Relaxed point defects in AcMg3Sb3 (R-3)

Each is one defect in a periodic cell, named by the atoms that it adds and removes. Nearby atoms may have rearranged, and its site needn't be the most stable one. Unless it was free, the lattice is the bulk crystal's, which may come from another functional.

Zn in place of one Ac atom (Ac7Mg24Sb24Zn, charge -1), loosely relaxed in r2SCAN+rVV10:
56
Lattice="-8.1711 -4.7176 7.7957 0 9.4351 7.7957 -8.1711 4.7176 -7.7957" pbc="T T T"
Zn -9.772 4.575 -4.348
Sb -6.836 2.406 -1.913
Sb -10.795 4.768 -1.92
Sb -6.794 7.058 -1.916
Mg -5.463 4.698 -1.059
Mg -9.444 7.177 -1.053
Mg -9.514 2.344 -1.017
Mg -2.787 -0.051 0.855
Mg -10.909 -0.043 0.995
Mg -6.83 2.378 0.968
Mg -2.696 4.695 1.048
Mg -6.782 7.063 0.956
Mg -14.999 2.303 1.084
Mg -10.727 4.745 1.068
Mg -10.964 9.516 1.052
Mg -6.716 11.899 1.089
Sb -13.496 4.676 1.837
Sb -13.571 0.022 1.924
Sb -5.416 0.015 1.945
Sb -9.53 2.326 1.923
Sb -5.425 4.709 1.913
Sb -9.516 7.174 1.89
Sb -5.451 9.451 1.927
Sb -9.472 11.841 1.919
Sb -1.372 2.229 1.966
Ac -8.173 -0.009 3.899
Ac -12.332 2.293 3.925
Ac -4.086 2.406 3.929
Ac -12.24 7.071 3.901
Ac -4.099 7.074 3.87
Ac -8.12 9.513 3.938
Sb -2.733 9.427 5.827
Sb -6.853 -2.363 5.919
Sb -10.854 -0.001 5.945
Sb -6.794 2.306 5.906
Sb -10.917 4.731 5.897
Sb -2.755 4.776 5.935
Sb -14.926 7.121 5.929
Sb -6.76 7.105 5.911
Sb -10.856 9.416 5.863
Mg -5.362 -0.081 6.734
Mg -9.571 -2.408 6.817
Mg -9.525 2.411 6.795
Mg -13.678 4.675 6.797
Mg -5.507 4.69 6.788
Mg -9.47 7.043 6.772
Mg -1.297 7.102 6.782
Mg -13.56 9.505 6.849
Mg -5.476 9.546 6.787
Mg -6.805 2.248 8.808
Mg -10.932 4.758 8.8
Mg -6.734 7.098 8.814
Sb -9.534 2.369 9.701
Sb -5.489 4.666 9.689
Sb -9.47 7.063 9.683
Ac -8.142 4.709 11.699

Zn in place of one Ac atom (Ac7Mg24Sb24Zn, charge +1), relaxed in r2SCAN+rVV10:
56
Lattice="-8.1711 -4.7176 7.7957 0 9.4351 7.7957 -8.1711 4.7176 -7.7957" pbc="T T T"
Zn -7.539 5.574 -4.03
Sb -7.814 3.309 -2.268
Sb -10.479 4.737 -1.874
Sb -6.786 7.205 -1.922
Mg -5.495 4.815 -1.011
Mg -9.446 7.248 -0.955
Mg -10.025 2.149 -0.837
Mg -6.995 2.541 0.845
Mg -14.964 2.35 0.997
Mg -10.981 9.465 0.973
Mg -10.983 -0.197 1.142
Mg -2.67 -0.094 1.064
Mg -2.597 4.645 1.073
Mg -10.72 4.75 1.069
Mg -6.813 7.032 1.07
Mg -6.899 11.814 1.055
Sb -5.535 0.16 1.732
Sb -9.587 2.269 1.946
Sb -13.5 4.644 1.859
Sb -5.384 4.665 1.872
Sb -5.498 9.446 1.946
Sb -9.604 11.733 1.865
Sb -13.721 -0.03 2.02
Sb -1.254 2.198 2.041
Sb -9.525 7.145 1.953
Ac -8.157 -0.072 3.902
Ac -12.252 2.31 3.95
Ac -4.016 2.299 3.876
Ac -12.267 7.03 3.886
Ac -4.084 7.07 3.866
Ac -8.294 9.593 3.912
Sb -2.804 4.691 5.835
Sb -6.817 7.105 5.825
Sb -6.785 -2.397 5.875
Sb -10.896 -0.101 5.936
Sb -6.701 2.176 5.898
Sb -10.878 4.68 5.9
Sb -14.976 7.061 5.906
Sb -2.664 9.398 5.878
Sb -10.989 9.242 5.987
Mg -5.529 4.653 6.74
Mg -5.272 -0.187 6.793
Mg -9.516 2.328 6.791
Mg -13.599 4.772 6.823
Mg -9.469 6.971 6.823
Mg -1.356 6.967 6.806
Mg -5.252 9.203 6.819
Mg -9.499 -2.446 6.873
Mg -13.697 9.414 6.869
Mg -6.804 2.215 8.796
Mg -10.945 4.702 8.81
Mg -6.755 7.067 8.788
Sb -5.502 4.639 9.649
Sb -9.527 2.34 9.683
Sb -9.474 6.99 9.717
Ac -8.136 4.645 11.69
